Relaxed structures: P41212 TeO2(110) on Fm-3m CeO2(111)

1 cell of TeO2(110) on 4 of CeO2(111), with [1-10] along [1-21]; the film is strained by +0.9% and −1.7% in the plane and −0.2% along its normal. The learned potential PET-MAD placed the film on the substrate, for up to three pairs of terminations. DFT then relaxed up to 6 Å on each side of the interface, with the rest of the substrate held and the rest of the film rigid, and the same atoms of each slab alone.

The interface (24 Ce, 96 O and 24 Te atoms), relaxed in r2SCAN+rVV10:
144
Lattice="0 6.6408 0 -7.6681 0 0 0 0 53.76" pbc="T T F"
O -7.664 0.002 6.861
O -3.83 0.002 6.861
O -5.747 3.322 6.861
O -1.913 3.322 6.861
Ce -5.749 1.106 7.616
Ce -1.915 1.106 7.616
Ce -7.666 4.427 7.616
Ce -3.832 4.427 7.616
O -7.666 2.215 8.415
O -3.832 2.215 8.415
O -5.749 5.535 8.415
O -1.915 5.535 8.415
O -5.75 1.107 9.936
O -1.916 1.107 9.936
O -7.667 4.428 9.936
O -3.833 4.428 9.936
Ce -3.836 2.216 10.732
Ce -0.002 2.216 10.732
Ce -5.753 5.536 10.732
Ce -1.919 5.536 10.732
O -3.834 0 11.506
O 0 0 11.506
O -5.751 3.32 11.506
O -1.917 3.32 11.506
O -3.834 2.214 13.069
O 0 2.214 13.069
O -5.751 5.534 13.069
O -1.917 5.534 13.069
Ce -3.834 0 13.851
Ce 0 0 13.851
Ce -5.751 3.32 13.851
Ce -1.917 3.32 13.851
O -5.751 1.107 14.634
O -1.917 1.107 14.634
O -3.834 4.427 14.634
O 0 4.427 14.634
O -3.834 0 16.199
O 0 0 16.199
O -5.751 3.32 16.199
O -1.917 3.32 16.199
Ce -5.751 1.107 16.982
Ce -1.917 1.107 16.982
Ce -3.834 4.427 16.982
Ce 0 4.427 16.982
O -3.834 2.214 17.764
O 0 2.214 17.764
O -5.751 5.534 17.764
O -1.917 5.534 17.764
O -5.746 1.107 19.326
O -1.918 1.107 19.331
O -7.656 4.422 19.336
O -3.844 4.43 19.331
Ce -3.815 2.215 20.124
Ce -0.016 2.219 20.119
Ce -5.744 5.54 20.093
Ce -1.919 5.52 20.118
O -7.666 0.006 20.887
O -3.826 0.019 20.907
O -5.737 3.279 20.936
O -1.932 3.332 20.89
O -0.061 2.229 22.45
O -5.751 5.515 22.376
O -1.904 5.523 22.44
O -3.765 2.216 22.529
Ce -3.851 0.006 23.223
Ce -5.774 3.306 23.203
Ce -7.617 6.606 23.17
Ce -1.911 3.378 23.35
O -5.805 1.082 23.919
O -7.597 4.436 23.994
O -3.898 4.543 23.967
O -1.807 0.944 24.134
O -2.321 2.971 25.662
O -3.747 0.45 25.895
Te -1.944 1.285 26.293
Te -4.551 5.451 26.65
O -3.047 5.191 27.697
O -5.774 6.215 27.801
O -2.498 1.807 28.155
O -7.362 2.583 28.318
O -0.587 0.057 29.064
Te -1.048 2.135 29.457
O -1.525 4.146 29.565
Te -6.872 5.602 29.681
Te -2.958 5.334 29.799
Te -5.071 2.111 29.864
O -4.461 4.206 29.886
O -5.615 0.206 30.383
O -3.618 1.783 31.039
O -6.418 2.709 31.055
O -7.554 5.793 31.633
O -2.711 5.01 31.843
O -1.684 0.814 32.704
O -0.738 3.389 32.701
Te -1.208 5.421 32.928
Te -3.131 1.991 33.076
Te -6.958 2.213 33.076
Te -5.048 5.423 33.255
O -4.533 0.806 33.526
O -5.56 3.4 33.534
O -3.618 4.949 34.416
O -6.477 5.909 34.411
O -2.641 1.748 35.117
O -7.441 2.455 35.117
O -0.738 0.069 36.07
O -1.684 4.135 36.073
Te -1.208 2.1 36.297
Te -3.131 5.311 36.445
Te -6.958 5.534 36.445
Te -5.048 2.103 36.625
O -5.56 0.08 36.904
O -4.533 4.127 36.896
O -3.618 1.629 37.786
O -6.477 2.588 37.781
O -2.641 5.069 38.487
O -7.441 5.775 38.486
O -1.684 0.814 39.443
O -0.738 3.389 39.44
Te -1.208 5.421 39.667
Te -3.131 1.991 39.815
Te -6.958 2.213 39.815
Te -5.048 5.423 39.994
O -4.533 0.806 40.265
O -5.56 3.4 40.273
O -6.534 5.864 41.099
O -3.697 5.002 41.252
O -7.477 2.394 41.836
O -2.635 1.606 41.853
O -1.702 4.068 42.675
O -0.648 0.011 43.008
Te -1.234 2.091 43.061
Te -6.817 5.505 43.165
Te -3.039 5.299 43.274
O -5.392 0.06 43.449
Te -4.81 2.075 43.36
O -4.4 4.11 43.816
O -3.49 1.588 44.51
O -6.429 2.457 44.58
O -2.13 5.021 45.237
O -6.908 5.535 45.289
O -0.752 0.959 46.098
Te -6.846 1.974 46.379
Te -0.754 5.486 46.391
O -0.128 3.486 46.91

The strained slab of P41212 TeO2(110) alone (48 O and 24 Te atoms), relaxed in r2SCAN+rVV10:
72
Lattice="0 6.6408 0 -7.6681 0 0 0 0 34.56" pbc="T T F"
O -3.874 0.678 6.864
Te -2.981 2.22 7.364
Te -4.55 5.332 7.356
O -4.556 3.209 7.598
O -3.047 5.226 8.457
O -5.927 5.76 8.499
O -2.588 1.765 9.165
O -7.355 2.564 9.178
O -0.561 0.049 9.921
O -1.532 4.107 10.339
Te -0.965 2.097 10.363
Te -6.866 5.522 10.478
Te -2.955 5.307 10.584
Te -5.039 2.091 10.677
O -4.437 4.153 10.749
O -5.555 0.125 11.055
O -3.626 1.731 11.882
O -6.426 2.621 11.867
O -7.507 5.789 12.487
O -2.674 5.009 12.639
O -1.666 0.802 13.528
O -0.72 3.378 13.525
Te -1.19 5.409 13.752
Te -3.114 1.979 13.9
Te -6.94 2.201 13.9
Te -5.03 5.411 14.079
O -4.515 0.794 14.35
O -5.542 3.388 14.358
O -3.6 4.937 15.24
O -6.459 5.897 15.235
O -2.623 1.737 15.941
O -7.423 2.443 15.941
O -0.72 0.057 16.894
O -1.666 4.123 16.897
Te -1.19 2.088 17.121
Te -3.114 5.3 17.269
Te -6.94 5.522 17.269
Te -5.03 2.091 17.449
O -5.542 0.068 17.727
O -4.515 4.115 17.719
O -3.6 1.617 18.61
O -6.459 2.576 18.604
O -2.623 5.057 19.311
O -7.423 5.763 19.31
O -1.666 0.802 20.267
O -0.72 3.378 20.264
Te -1.19 5.409 20.491
Te -3.114 1.979 20.639
Te -6.94 2.201 20.639
Te -5.03 5.411 20.818
O -4.515 0.794 21.089
O -5.542 3.388 21.097
O -6.516 5.853 21.923
O -3.679 4.99 22.076
O -2.617 1.594 22.677
O -7.459 2.383 22.66
O -1.685 4.057 23.499
O -0.631 6.64 23.832
Te -1.216 2.079 23.885
Te -6.8 5.493 23.989
Te -3.021 5.287 24.098
Te -4.793 2.064 24.184
O -5.375 0.049 24.272
O -4.382 4.098 24.64
O -3.473 1.576 25.334
O -6.411 2.445 25.404
O -2.112 5.009 26.061
O -6.89 5.524 26.113
O -0.734 0.947 26.922
Te -6.828 1.962 27.203
Te -0.737 5.474 27.215
O -0.11 3.475 27.734

The strained slab of P41212 TeO2(110) alone (48 O and 24 Te atoms), relaxed in r2SCAN+rVV10:
72
Lattice="0 6.6408 0 -7.6681 0 0 0 0 34.56" pbc="T T F"
O -1.516 5.886 6.473
Te -2.181 0.695 7.279
Te -4.407 4.727 7.369
O -3.983 6.62 7.612
O -5.919 4.728 8.425
O -3.179 3.881 8.455
O -1.832 0.414 9.142
O -6.691 1.322 9.229
O -1.112 2.943 9.966
O -0.093 5.553 10.286
Te -0.381 0.983 10.38
Te -2.441 4.13 10.543
Te -6.318 4.386 10.51
Te -4.39 0.956 10.681
O -4.9 5.569 10.891
O -3.874 2.97 10.986
O -2.989 0.481 11.874
O -5.793 1.364 11.885
O -1.899 3.806 12.517
O -6.724 4.561 12.587
O -0.041 2.171 13.522
O -0.987 6.237 13.525
Te -0.511 4.203 13.749
Te -2.435 0.773 13.897
Te -6.261 0.995 13.897
Te -4.351 4.205 14.076
O -3.836 6.229 14.347
O -4.863 2.182 14.355
O -2.921 3.731 15.238
O -5.78 4.691 15.232
O -1.945 0.53 15.938
O -6.744 1.237 15.938
O -0.987 2.917 16.894
O -0.041 5.492 16.891
Te -0.511 0.882 17.118
Te -2.435 4.093 17.266
Te -6.261 4.316 17.266
Te -4.351 0.885 17.446
O -3.836 2.909 17.717
O -4.863 5.503 17.725
O -2.921 0.411 18.607
O -5.78 1.37 18.602
O -1.945 3.851 19.308
O -6.744 4.557 19.307
O -0.041 2.171 20.261
O -0.987 6.237 20.264
Te -0.511 4.203 20.488
Te -2.435 0.773 20.636
Te -6.261 0.995 20.636
Te -4.351 4.205 20.815
O -4.863 2.182 21.094
O -3.836 6.229 21.086
O -2.895 3.807 21.971
O -5.749 4.64 22.026
O -1.977 0.455 22.66
O -6.811 1.232 22.662
O -0.073 5.423 23.573
O -1.042 2.845 23.659
Te -0.558 0.811 23.872
Te -6.289 4.267 24.021
Te -2.481 4.018 24.058
Te -4.215 0.771 24.164
O -3.92 2.84 24.296
O -4.942 5.449 24.579
O -2.84 0.401 25.308
O -5.678 1.33 25.407
O -2.068 3.659 26.133
O -6.985 4.515 26.081
O -0.121 1.787 27.004
Te -0.549 3.686 27.202
Te -5.941 1.109 27.304
O -5.274 2.612 28.035
